Relaxed structures from a DFT study of BCl2 adsorbed on W(110)

They can include metastable forms and reference structures, such as a clean host or a free molecule. Learned potentials proposed many of the starting structures, and made any amorphous part.

A slab (BCl2W64), relaxed in rev-vdW-DF2 with the first 32 atoms held:
67
Lattice="10.9878 0 0 -3.6626 10.3594 0 0 0 22.5" pbc="T T F"
W 0 0 6
W 2.747 0 6
W 5.494 0 6
W 8.241 0 6
W -0.916 2.59 6
W 1.831 2.59 6
W 4.578 2.59 6
W 7.325 2.59 6
W -1.831 5.18 6
W 0.916 5.18 6
W 3.663 5.18 6
W 6.41 5.18 6
W -2.747 7.769 6
W 0 7.769 6
W 2.747 7.769 6
W 5.494 7.769 6
W 0.916 1.295 8.243
W 3.663 1.295 8.243
W 6.41 1.295 8.243
W 9.156 1.295 8.243
W 0 3.885 8.243
W 2.747 3.885 8.243
W 5.494 3.885 8.243
W 8.241 3.885 8.243
W -0.916 6.475 8.243
W 1.831 6.475 8.243
W 4.578 6.475 8.243
W 7.325 6.475 8.243
W -1.831 9.064 8.243
W 0.916 9.064 8.243
W 3.663 9.064 8.243
W 6.41 9.064 8.243
W -0.001 0 10.488
W 5.487 0 10.499
W 8.236 0.006 10.498
W -0.909 2.589 10.487
W 1.841 2.583 10.491
W 4.586 2.586 10.498
W 7.35 2.61 10.451
W -1.826 5.187 10.493
W 0.919 5.173 10.485
W 3.663 5.179 10.482
W 6.407 5.181 10.491
W -0.007 7.76 10.476
W 2.746 7.776 10.498
W 5.483 7.779 10.496
W 8.236 7.771 10.489
W -0.908 10.351 10.496
W 2.752 3.886 12.649
W 8.24 3.877 12.64
W 1.828 6.435 12.629
W -0.916 6.467 12.645
W 0.91 1.287 12.651
W 3.636 1.292 12.727
W 9.169 1.298 12.663
W 6.458 1.351 12.659
W -0.002 3.874 12.657
W 5.49 3.904 12.652
W 4.569 6.471 12.659
W 7.323 6.474 12.661
W 0.884 9.048 12.684
W 3.688 9.034 12.716
W -1.842 9.052 12.653
W 6.397 9.063 12.66
B 5.224 0.478 14.269
Cl 2.153 9.118 14.946
Cl 3.96 1.243 15.399

A slab (BCl2W64), relaxed in rev-vdW-DF2 with the first 32 atoms held:
67
Lattice="10.9878 0 0 -3.6626 10.3594 0 0 0 22.5" pbc="T T F"
W 0 0 6
W 2.747 0 6
W 5.494 0 6
W 8.241 0 6
W -0.916 2.59 6
W 1.831 2.59 6
W 4.578 2.59 6
W 7.325 2.59 6
W -1.831 5.18 6
W 0.916 5.18 6
W 3.663 5.18 6
W 6.41 5.18 6
W -2.747 7.769 6
W 0 7.769 6
W 2.747 7.769 6
W 5.494 7.769 6
W 0.916 1.295 8.243
W 3.663 1.295 8.243
W 6.41 1.295 8.243
W 9.156 1.295 8.243
W 0 3.885 8.243
W 2.747 3.885 8.243
W 5.494 3.885 8.243
W 8.241 3.885 8.243
W -0.916 6.475 8.243
W 1.831 6.475 8.243
W 4.578 6.475 8.243
W 7.325 6.475 8.243
W -1.831 9.064 8.243
W 0.916 9.064 8.243
W 3.663 9.064 8.243
W 6.41 9.064 8.243
W -0.001 0 10.481
W 5.484 0.006 10.505
W 8.232 0.007 10.493
W -0.912 2.588 10.487
W 1.837 2.585 10.487
W 4.59 2.591 10.488
W 7.332 2.591 10.484
W -1.831 5.18 10.494
W 0.919 5.176 10.487
W 3.662 5.18 10.481
W 6.408 5.184 10.49
W 0.001 7.763 10.485
W 2.737 7.775 10.493
W 5.491 7.771 10.483
W 8.236 7.769 10.49
W -0.913 10.348 10.488
W 9.175 1.301 12.65
W 5.488 3.908 12.634
W 8.254 3.896 12.646
W -0.922 6.458 12.646
W 1.831 6.455 12.65
W 3.688 9.046 12.637
W -1.856 9.062 12.634
W 0.92 1.293 12.659
W 3.639 1.311 12.699
W 6.45 1.303 12.729
W 0.008 3.879 12.658
W 2.75 3.881 12.659
W 4.574 6.476 12.654
W 7.324 6.475 12.659
W 0.921 9.023 12.729
W 6.406 9.068 12.654
B 4.843 0.461 14.364
Cl 6.212 1.369 15.292
Cl 0.781 9.227 15.292

A slab (BCl2W64), relaxed in rev-vdW-DF2 with the first 32 atoms held:
67
Lattice="10.9878 0 0 -3.6626 10.3594 0 0 0 22.5" pbc="T T F"
W 0 0 6
W 2.747 0 6
W 5.494 0 6
W 8.241 0 6
W -0.916 2.59 6
W 1.831 2.59 6
W 4.578 2.59 6
W 7.325 2.59 6
W -1.831 5.18 6
W 0.916 5.18 6
W 3.663 5.18 6
W 6.41 5.18 6
W -2.747 7.769 6
W 0 7.769 6
W 2.747 7.769 6
W 5.494 7.769 6
W 0.916 1.295 8.243
W 3.663 1.295 8.243
W 6.41 1.295 8.243
W 9.156 1.295 8.243
W 0 3.885 8.243
W 2.747 3.885 8.243
W 5.494 3.885 8.243
W 8.241 3.885 8.243
W -0.916 6.475 8.243
W 1.831 6.475 8.243
W 4.578 6.475 8.243
W 7.325 6.475 8.243
W -1.831 9.064 8.243
W 0.916 9.064 8.243
W 3.663 9.064 8.243
W 6.41 9.064 8.243
W 0 -0.001 10.494
W 5.494 0 10.481
W 8.24 0.004 10.49
W 1.832 2.583 10.485
W 4.568 2.595 10.493
W 7.322 2.591 10.483
W 10.067 2.589 10.49
W -1.832 5.179 10.481
W 0.918 5.168 10.488
W 3.653 5.186 10.505
W 6.401 5.187 10.493
W -2.743 7.767 10.486
W 0.006 7.765 10.487
W 2.759 7.771 10.488
W 5.5 7.77 10.485
W -0.913 10.356 10.486
W 0.909 1.277 12.646
W 3.663 1.274 12.65
W -0.025 3.881 12.633
W 5.519 3.866 12.637
W 7.344 6.48 12.649
W 3.657 9.087 12.634
W 6.423 9.075 12.646
W 6.405 1.296 12.654
W 9.155 1.295 12.659
W 2.753 3.841 12.729
W 8.237 3.888 12.654
W -0.911 6.472 12.659
W 1.808 6.491 12.698
W 4.619 6.481 12.729
W -1.823 9.058 12.658
W 0.919 9.06 12.659
B 3.004 5.642 14.366
Cl 2.593 4.05 15.291
Cl 4.381 6.538 15.294

A slab (BCl2W64), relaxed in rev-vdW-DF2 with the first 32 atoms held:
67
Lattice="10.9878 0 0 -3.6626 10.3594 0 0 0 22.5" pbc="T T F"
W 0 0 6
W 2.747 0 6
W 5.494 0 6
W 8.241 0 6
W -0.916 2.59 6
W 1.831 2.59 6
W 4.578 2.59 6
W 7.325 2.59 6
W -1.831 5.18 6
W 0.916 5.18 6
W 3.663 5.18 6
W 6.41 5.18 6
W -2.747 7.769 6
W 0 7.769 6
W 2.747 7.769 6
W 5.494 7.769 6
W 0.916 1.295 8.243
W 3.663 1.295 8.243
W 6.41 1.295 8.243
W 9.156 1.295 8.243
W 0 3.885 8.243
W 2.747 3.885 8.243
W 5.494 3.885 8.243
W 8.241 3.885 8.243
W -0.916 6.475 8.243
W 1.831 6.475 8.243
W 4.578 6.475 8.243
W 7.325 6.475 8.243
W -1.831 9.064 8.243
W 0.916 9.064 8.243
W 3.663 9.064 8.243
W 6.41 9.064 8.243
W 0 0 10.495
W 5.494 0 10.485
W 8.237 0.006 10.489
W 1.828 2.584 10.484
W 4.571 2.596 10.497
W 7.316 2.596 10.487
W 10.066 2.591 10.489
W -1.831 5.18 10.484
W 0.923 5.175 10.496
W 3.662 5.179 10.489
W 6.401 5.185 10.497
W -2.74 7.768 10.489
W 0.008 7.763 10.487
W 2.754 7.763 10.496
W 5.497 7.775 10.483
W -0.912 10.354 10.489
W 0.904 1.28 12.645
W 3.666 1.26 12.645
W -0.035 3.877 12.642
W 7.358 6.482 12.643
W 3.66 9.099 12.644
W 6.421 9.08 12.646
W 6.395 1.313 12.657
W 9.146 1.301 12.659
W 2.715 3.831 12.719
W 5.481 3.89 12.669
W 8.216 3.891 12.656
W -0.892 6.469 12.655
W 1.843 6.47 12.669
W 4.608 6.525 12.718
W 0.929 9.046 12.657
W -1.821 9.058 12.659
B 3.646 5.188 14.289
Cl 4.593 6.406 15.348
Cl 2.708 3.965 15.351

A slab (BCl2W64), relaxed in rev-vdW-DF2 with the first 32 atoms held:
67
Lattice="10.9878 0 0 -3.6626 10.3594 0 0 0 22.5" pbc="T T F"
W 0 0 6
W 2.747 0 6
W 5.494 0 6
W 8.241 0 6
W -0.916 2.59 6
W 1.831 2.59 6
W 4.578 2.59 6
W 7.325 2.59 6
W -1.831 5.18 6
W 0.916 5.18 6
W 3.663 5.18 6
W 6.41 5.18 6
W -2.747 7.769 6
W 0 7.769 6
W 2.747 7.769 6
W 5.494 7.769 6
W 0.916 1.295 8.243
W 3.663 1.295 8.243
W 6.41 1.295 8.243
W 9.156 1.295 8.243
W 0 3.885 8.243
W 2.747 3.885 8.243
W 5.494 3.885 8.243
W 8.241 3.885 8.243
W -0.916 6.475 8.243
W 1.831 6.475 8.243
W 4.578 6.475 8.243
W 7.325 6.475 8.243
W -1.831 9.064 8.243
W 0.916 9.064 8.243
W 3.663 9.064 8.243
W 6.41 9.064 8.243
W 2.748 0.002 10.497
W 5.506 0.003 10.478
W 1.817 2.597 10.49
W 4.57 2.592 10.49
W 7.311 2.573 10.462
W 10.068 2.587 10.495
W 0.909 5.182 10.499
W 3.662 5.18 10.489
W 6.411 5.176 10.497
W 9.158 5.168 10.478
W -2.736 7.765 10.508
W 0.01 7.789 10.476
W 2.753 7.773 10.49
W 5.508 7.763 10.491
W -3.66 10.356 10.489
W 4.585 10.351 10.488
W 3.662 1.314 12.641
W 6.415 1.298 12.633
W 0.913 1.32 12.654
W 9.171 1.274 12.654
W 8.205 3.83 12.657
W -0.043 3.926 12.723
W 2.724 3.882 12.66
W 5.478 3.887 12.661
W 1.9 6.434 12.652
W 7.353 6.428 12.704
W -0.863 6.506 12.691
W 4.607 6.471 12.658
W 6.421 9.034 12.657
W -1.893 9.122 12.686
W 0.946 9.055 12.666
W 3.657 9.053 12.654
B -1.812 5.139 14.14
Cl -0.552 8.248 14.585
Cl 9.113 5.144 15.913
